Relaxed structures: amorphous Fe82P10B8

A learned potential made each cell by melting and quenching, and DFT then relaxed it at 0 K.

A cell of the glass, with its volume free (8 B, 82 Fe and 10 P atoms), relaxed in r2SCAN:
100
Lattice="10.4576 0 0 0 10.4576 0 0 0 10.4576" pbc="T T T"
Fe 5.395 3.61 0
Fe 2.678 6.966 0.042
P 6.544 1.659 0.226
Fe 0.602 0.338 0.38
Fe 5.126 6.071 0.38
Fe 7.466 5.53 0.935
Fe 4.513 8.225 0.888
Fe 0.488 2.734 1.034
Fe 7.389 8.063 1.03
Fe 5.169 10.418 1.151
Fe 4.149 2.153 1.305
Fe 3.077 4.515 1.297
B 2.144 1.246 1.429
Fe 8.117 2.998 1.467
Fe 7.547 10.439 1.55
Fe 0.913 6.664 1.724
Fe 2.253 9.151 1.727
P 9.515 1.142 1.8
Fe 9.978 8.892 1.843
B 8.993 6.955 1.926
B 1.061 4.445 1.951
Fe 9.563 4.871 2.081
Fe 5.58 4.442 2.371
B 5.992 8.952 2.403
Fe 6.175 1.93 2.533
Fe 3.312 6.658 2.507
Fe 5.69 6.93 2.613
Fe 2.21 2.862 2.882
Fe 3.491 0.716 2.987
Fe 0.859 0.404 3.069
Fe 7.713 6.115 3.354
Fe 7.874 8.623 3.35
Fe 4.077 8.805 3.394
Fe 10.215 2.938 3.605
P 3.6 4.558 3.614
Fe 8.476 0.907 3.711
Fe 9.957 6.965 3.729
Fe 7.561 3.714 3.754
Fe 1.593 8.126 3.815
Fe 1.307 5.179 3.857
Fe 5.875 10.404 3.868
Fe 4.599 2.559 4.226
B 2.518 9.969 4.279
Fe 9.906 9.279 4.413
Fe 5.337 5.545 4.735
P 6.643 1.841 4.837
Fe 5.914 8.067 4.783
Fe 1.889 1.608 4.903
Fe 9.682 4.923 5.122
Fe 3.074 6.35 5.08
P 7.475 5.382 5.419
P 10.036 0.894 5.469
Fe 3.994 0.392 5.557
Fe 8.427 7.559 5.617
Fe 7.608 10.149 5.61
Fe 3.027 3.58 5.703
Fe 3.315 8.565 5.847
Fe 0.629 7.302 5.927
Fe 8.436 2.483 5.979
Fe 1.394 9.96 6.007
P 1.316 5.141 6.23
B 4.728 7.119 6.238
Fe 6.041 3.682 6.257
Fe 0.279 2.912 6.501
Fe 9.735 9.381 6.844
Fe 5.869 1.219 6.896
Fe 4.115 5.291 7.045
Fe 6.526 6.616 7.022
Fe 5.556 9.126 7.02
Fe 8.14 4.486 7.314
Fe 2.62 1.437 7.558
P 7.737 8.873 7.639
Fe 8.608 0.798 7.745
B 0.994 8.576 7.675
Fe 2.1 3.89 7.948
Fe 4.448 3.111 8.042
Fe 9.602 7.349 8.017
B 9.123 2.869 8.068
Fe 10.309 4.998 8.07
Fe 1.847 6.66 8.14
Fe 2.934 9.364 8.073
Fe 0.705 0.142 8.485
Fe 4.338 7.219 8.475
Fe 7.04 2.596 8.587
Fe 5.988 5.016 8.697
Fe 0.435 2.548 8.989
P 8.07 5.89 9.042
Fe 4.754 1.142 9.199
Fe 6.644 7.657 9.297
Fe 6.866 10.316 9.316
Fe 3.519 4.966 9.424
P 4.832 9.304 9.409
Fe 9.039 9.331 9.728
Fe 9.046 4.009 9.931
Fe 0.888 8.456 9.916
Fe 8.932 1.469 9.992
Fe 2.648 2.538 10.008
Fe 2.864 0.01 10.243
Fe 1.054 4.884 10.242
Fe 9.597 6.79 10.435

A cell of the glass, with its volume free (8 B, 82 Fe and 10 P atoms), relaxed in r2SCAN:
100
Lattice="10.447 0 0 0 10.447 0 0 0 10.447" pbc="T T T"
P 6.641 2.45 0.01
Fe 1.558 4.157 0.031
Fe 5.681 0.284 0.224
B 1.674 1.978 0.196
Fe 8.512 1.073 0.444
Fe 2.894 6.688 0.356
Fe 8.418 3.542 0.638
Fe 7.969 5.997 0.742
P 0.67 6.327 0.658
Fe 3.921 4.676 0.873
Fe 4.729 2.49 1.194
Fe 5.423 6.77 1.153
Fe 10.05 9.661 1.249
Fe 0.062 1.921 1.417
Fe 1.914 0.183 1.749
Fe 10.277 4.372 1.723
Fe 6.391 4.288 1.792
Fe 3.661 8.661 1.788
P 8.319 8.157 1.858
Fe 6.164 9.056 2.044
Fe 2.472 2.755 2.067
Fe 1.304 8.074 2.138
Fe 6.648 1.631 2.271
Fe 1.981 5.477 2.497
Fe 4.255 0.469 2.626
B 8.378 4.821 2.683
Fe 9.834 6.461 2.74
Fe 8.729 2.62 2.91
Fe 8.302 10.413 2.854
Fe 6.988 6.585 2.957
Fe 4.633 5.386 3.121
Fe 0.222 0.434 3.427
Fe 0.629 3.171 3.632
Fe 4.748 2.791 3.818
Fe 9.54 8.633 3.814
Fe 2.558 9.443 3.946
P 6.249 10.438 3.965
Fe 6.814 4.217 4.075
Fe 4.936 8.484 4.118
Fe 2.414 1.535 4.262
P 0.999 7.629 4.331
Fe 2.717 4.076 4.413
Fe 3.142 6.71 4.415
Fe 7.382 1.896 4.832
Fe 8.503 6.095 4.793
Fe 0.653 5.427 4.901
Fe 9.159 3.858 4.987
P 9.878 1.718 5.078
Fe 7.474 8.406 5.082
Fe 4.491 0.725 5.209
Fe 5.957 6.482 5.163
Fe 4.724 4.611 5.665
Fe 0.922 9.646 5.754
Fe 9.022 10.165 5.887
Fe 3.629 9.077 6.144
Fe 0.951 3.168 6.231
Fe 9.796 7.567 6.215
B 4.048 6.85 6.276
Fe 6.526 10.352 6.327
Fe 7.126 4.394 6.381
Fe 1.85 7.491 6.437
P 2.535 0.779 6.487
Fe 3.562 2.824 6.582
Fe 5.977 2.285 6.746
Fe 2.581 5.26 6.717
Fe 8.618 2.19 7.024
Fe 5.666 8.156 6.958
Fe 9.541 4.996 7.146
Fe 7.626 6.631 7.07
Fe 0.412 0.975 7.289
B 5.301 3.952 7.726
Fe 5.35 5.92 7.696
Fe 8.124 8.839 7.822
Fe 4.43 0.444 7.9
Fe 0.053 8.908 8.116
P 1.124 4.283 8.219
B 9.426 6.96 8.197
Fe 2.332 9.66 8.202
Fe 3.385 7.318 8.297
Fe 2.218 2.101 8.542
P 9.161 0.356 8.624
Fe 7.089 1.124 8.625
Fe 7.638 3.77 8.624
Fe 1.113 6.611 8.705
P 6.126 9.542 8.655
Fe 3.466 4.631 8.894
B 8.101 6.01 9.027
Fe 4.851 2.485 9.068
Fe 10.142 2.648 9.309
Fe 6.526 7.282 9.391
Fe 9.821 5.123 9.596
B 4.593 6.318 9.704
Fe 0.66 0.373 9.838
Fe 5.961 4.745 9.904
Fe 4.462 8.702 9.91
Fe 9.482 7.7 10.146
Fe 3.299 0.591 10.32
B 3.18 2.84 10.326
Fe 1.722 8.708 10.308
Fe 7.652 9.285 10.376

A cell of the glass, with its volume free (8 B, 82 Fe and 10 P atoms), relaxed in r2SCAN:
100
Lattice="10.4453 0 0 0 10.4453 0 0 0 10.4453" pbc="T T T"
Fe 6.256 0.823 0.013
Fe 4.437 2.639 0.007
Fe 2.302 6.182 0.387
Fe 7.997 4.856 0.504
B 6.478 3.141 0.592
Fe 10.1 9.305 0.646
B 1.698 0.115 0.738
Fe 5.207 4.772 1.089
Fe 1.954 8.569 1.135
Fe 3.976 10.307 1.11
Fe 8.394 2.481 1.22
Fe 4.266 7.523 1.162
Fe 0.322 3.786 1.287
Fe 2.563 1.872 1.446
Fe 0.038 6.686 1.429
Fe 2.968 4.171 1.477
Fe 6.128 9.075 1.734
Fe 8.349 7.723 1.878
Fe 8.209 0.081 2.052
Fe 0.156 1.078 2.066
Fe 5.758 1.715 2.134
Fe 6.384 6.387 2.305
P 9.027 4.804 2.624
P 1.547 5.368 2.647
Fe 6.879 3.947 2.78
Fe 2.081 10.228 2.914
Fe 10.413 9.173 3.076
Fe 4.35 3.509 3.225
Fe 2.208 7.471 3.248
P 4.414 6.836 3.327
Fe 4.205 9.187 3.368
Fe 9.64 2.618 3.518
Fe 1.802 2.954 3.508
Fe 3.958 1.128 3.58
P 7.587 1.879 3.654
Fe 10.383 6.939 3.88
P 8.327 8.699 3.961
Fe 6.54 10.387 3.958
Fe 8.155 6.208 4.187
Fe 6.218 7.925 4.22
Fe 3.1 5.312 4.291
Fe 0.225 4.651 4.437
Fe 5.747 5.321 4.603
Fe 9.202 0.352 4.675
Fe 1.253 1.023 4.828
Fe 5.741 2.439 4.872
Fe 8.016 3.904 5.027
B 3.112 10.198 4.967
Fe 1.444 8.898 5.114
Fe 3.866 8.014 5.378
P 4.236 3.891 5.719
Fe 5.094 0.032 5.805
Fe 1.57 6.481 5.827
Fe 9.634 8.309 5.825
Fe 3.354 1.776 5.959
Fe 10.294 2.686 6.007
Fe 2.001 3.992 6.007
Fe 7.218 9.131 6.078
B 5.771 7.583 6.187
Fe 7.383 1.512 6.294
Fe 7.277 6.212 6.342
Fe 9.925 5.316 6.604
Fe 0.305 10.33 6.715
B 8.693 10.353 6.707
Fe 4.529 5.936 6.859
Fe 6.218 3.993 6.975
Fe 2.694 10.02 7.08
P 8.426 3.444 7.264
P 2.903 7.625 7.349
Fe 4.814 8.872 7.561
P 8.975 7.086 7.663
Fe 5.149 1.655 7.847
Fe 1.582 1.752 7.751
Fe 9.357 1.385 7.937
P 0.92 3.952 7.943
Fe 0.701 7.8 7.859
Fe 3.585 3.525 8.034
B 6.176 5.895 8.162
Fe 6.858 7.828 8.223
Fe 6.959 10.431 8.203
Fe 2.367 5.639 8.291
Fe 9.1 9.269 8.364
Fe 8.038 5.245 8.633
Fe 7.271 2.544 9.096
Fe 0.901 9.935 9.126
Fe 5.672 4.357 9.284
Fe 4.449 6.582 9.265
Fe 3.137 0.768 9.449
Fe 9.65 3.352 9.395
Fe 2.862 8.429 9.442
Fe 0.237 5.571 9.59
Fe 5.242 9.076 9.841
Fe 1.96 3.517 9.893
B 3.665 4.695 9.933
Fe 9.086 7.277 9.928
B 0.814 7.657 10.039
Fe 8.806 0.74 10.119
Fe 0.617 1.589 10.204
Fe 7.632 9.13 10.343
Fe 6.576 6.845 10.407

A cell of the glass, with its volume free (8 B, 82 Fe and 10 P atoms), relaxed in r2SCAN:
100
Lattice="10.4599 0 0 0 10.4599 0 0 0 10.4599" pbc="T T T"
Fe 4.48 7.627 0.21
Fe 7.666 5.039 0.372
Fe 8.538 8.894 0.402
Fe 6.616 0.438 0.558
Fe 5.641 3.642 0.616
Fe 1.926 0.67 0.883
Fe 9.473 0.8 0.936
Fe 2.912 2.96 0.878
Fe 1.457 6.988 0.98
Fe 3.694 5.376 1.139
P 5.846 6.091 1.072
Fe 0.487 9.251 1.189
Fe 0.297 2.865 1.454
Fe 6.002 8.916 1.687
B 9.738 7.67 1.77
B 7.761 1.423 1.943
Fe 10.028 5.487 1.854
Fe 3.133 8.755 1.901
Fe 4.329 0.801 2.132
Fe 8.413 3.572 2.135
Fe 7.796 6.893 2.213
Fe 1.869 4.599 2.417
B 2.645 6.698 2.744
Fe 8.716 9.463 2.66
P 0.349 0.666 2.761
Fe 6.144 4.802 2.834
Fe 4.111 3.421 2.899
Fe 4.876 7.139 2.918
Fe 2.144 2.165 3.138
Fe 6.397 2.468 3.111
Fe 0.809 7.969 3.169
Fe 6.597 0.202 3.379
Fe 8.906 1.491 3.584
Fe 2.294 10.283 3.56
Fe 0.052 3.427 3.752
P 9.072 5.316 3.915
Fe 4.575 9.433 3.856
Fe 3.782 5.53 4.138
Fe 6.726 8.32 4.052
Fe 9.098 7.539 4.238
Fe 1.108 5.865 4.281
Fe 2.7 7.935 4.473
Fe 4.388 1.387 4.572
Fe 7.972 3.68 4.841
Fe 6.384 5.94 4.922
Fe 5.268 3.681 5.001
Fe 8.394 9.917 4.992
Fe 2.381 3.81 5.094
Fe 0.461 9.546 5.222
P 1.972 1.442 5.357
Fe 7.234 1.617 5.423
B 2.71 6.322 5.727
Fe 4.747 7.609 5.668
Fe 9.805 1.778 5.934
Fe 10.371 4.48 5.87
Fe 3.255 9.931 5.952
Fe 5.896 10.048 6.004
B 9.27 8.374 6.148
Fe 8.512 6.046 6.22
Fe 0.499 7.173 6.24
Fe 7.22 8.111 6.406
P 5.452 1.992 6.642
Fe 4.292 5.285 6.826
Fe 3.305 2.558 6.974
Fe 6.556 4.171 6.995
B 6.208 6.296 7.029
Fe 2.578 7.82 7.172
Fe 8.976 10.213 7.223
Fe 1.192 0.454 7.254
Fe 1.95 5.32 7.349
Fe 8.811 3.478 7.443
Fe 1.019 3.19 7.658
Fe 7.365 1.605 7.978
Fe 10.182 5.51 8.066
B 6.813 7.373 8.229
Fe 9.014 7.918 8.231
Fe 4.831 8.105 8.177
P 3.129 9.81 8.196
Fe 5.024 0.506 8.305
Fe 7.916 5.649 8.521
Fe 10.057 1.602 8.717
Fe 5.324 2.945 8.699
Fe 6.814 9.432 8.66
P 0.9 7.268 8.865
Fe 2.681 1.358 9.062
B 7.162 3.827 9.095
Fe 3.273 3.974 9.128
Fe 5.519 5.534 9.119
Fe 3.133 6.377 9.21
Fe 0.182 9.616 9.265
P 8.474 0.232 9.475
P 1.183 2.744 9.888
Fe 9.54 3.979 9.903
Fe 2.338 8.682 9.889
Fe 1.259 5.005 10.138
Fe 6.976 7.413 10.163
Fe 9.545 6.703 10.318
P 4.535 1.683 10.369
Fe 7.892 2.393 10.407
Fe 4.349 9.909 10.37
